Relaxed crystal structures

Th4Os2Br3 (P-3m1), relaxed in vdW-DF-cx:
{"group": "P-3m1", "cell": {"a": 4.112, "c": 18.075}, "sites": [["Th", "2c", 0, 0, 0.3005], ["Th", "2d", "1/3", "2/3", 0.1338], ["Os", "2d", "1/3", "2/3", 0.7864], ["Br", "1a", 0, 0, 0], ["Br", "2d", "1/3", "2/3", 0.4144]]}

La4As2Br3 (P-3m1), relaxed in vdW-DF-cx:
{"group": "P-3m1", "cell": {"a": 4.295, "c": 17.115}, "sites": [["La", "2c", 0, 0, 0.3035], ["La", "2d", "1/3", "2/3", 0.1115], ["As", "2d", "1/3", "2/3", 0.7927], ["Br", "1a", 0, 0, 0], ["Br", "2d", "1/3", "2/3", 0.4102]]}

La4Sn2I3 (P-3m1), relaxed in vdW-DF-cx:
{"group": "P-3m1", "cell": {"a": 4.599, "c": 18.113}, "sites": [["La", "2c", 0, 0, 0.302], ["La", "2d", "1/3", "2/3", 0.1095], ["Sn", "2d", "1/3", "2/3", 0.7959], ["I", "1a", 0, 0, 0], ["I", "2d", "1/3", "2/3", 0.4095]]}

La4P2Cl3 (P-3m1), relaxed in vdW-DF-cx:
{"group": "P-3m1", "cell": {"a": 4.178, "c": 16.317}, "sites": [["La", "2c", 0, 0, 0.3084], ["La", "2d", "1/3", "2/3", 0.1106], ["P", "2d", "1/3", "2/3", 0.791], ["Cl", "1a", 0, 0, 0], ["Cl", "2d", "1/3", "2/3", 0.4105]]}

La4P2Br3 (P-3m1), relaxed in vdW-DF-cx:
{"group": "P-3m1", "cell": {"a": 4.21, "c": 17.264}, "sites": [["La", "2c", 0, 0, 0.3017], ["La", "2d", "1/3", "2/3", 0.1178], ["P", "2d", "1/3", "2/3", 0.7917], ["Br", "1a", 0, 0, 0], ["Br", "2d", "1/3", "2/3", 0.4102]]}

Y4P2Cl3 (P-3m1), relaxed in vdW-DF-cx:
{"group": "P-3m1", "cell": {"a": 3.937, "c": 15.651}, "sites": [["Y", "2c", 0, 0, 0.3053], ["Y", "2d", "1/3", "2/3", 0.1153], ["P", "2d", "1/3", "2/3", 0.7916], ["Cl", "1a", 0, 0, 0], ["Cl", "2d", "1/3", "2/3", 0.4085]]}
